Relaxed surfaces of Pt2TlSe3 (P-3m1)

Miller indices refer to the conventional cell with roughly a = 7.3 Å, c = 5.9 Å. A slab's termination, or an adsorbate's site, needn't be the most stable one. Unless it was free, the lattice is the bulk crystal's, which may come from another functional.

A (0001) slab (8 Pt, 12 Se and 4 Tl atoms), relaxed in r2SCAN+rVV10:
24
Lattice="7.442 0 0 -3.721 6.445 0 0 0 24.1807" pbc="T T F"
Tl 0 4.297 7.18
Se 1.896 1.095 7.939
Se 5.546 1.095 7.939
Se 3.721 4.256 7.939
Pt 0 0 9.199
Pt 3.721 0.006 9.216
Pt 1.866 3.219 9.216
Pt 5.576 3.219 9.216
Se 0 2.175 10.461
Se -1.837 5.357 10.461
Se 1.837 5.357 10.461
Tl 3.721 2.148 11.234
Tl 0 4.297 12.947
Se 1.884 1.087 13.72
Se 5.558 1.087 13.72
Se 3.721 4.27 13.72
Pt 0 0 14.981
Pt -1.855 3.226 14.965
Pt 1.855 3.226 14.965
Pt 0 6.439 14.965
Se 0 2.189 16.242
Se -1.825 5.35 16.242
Se 1.825 5.35 16.242
Tl 3.721 2.148 17
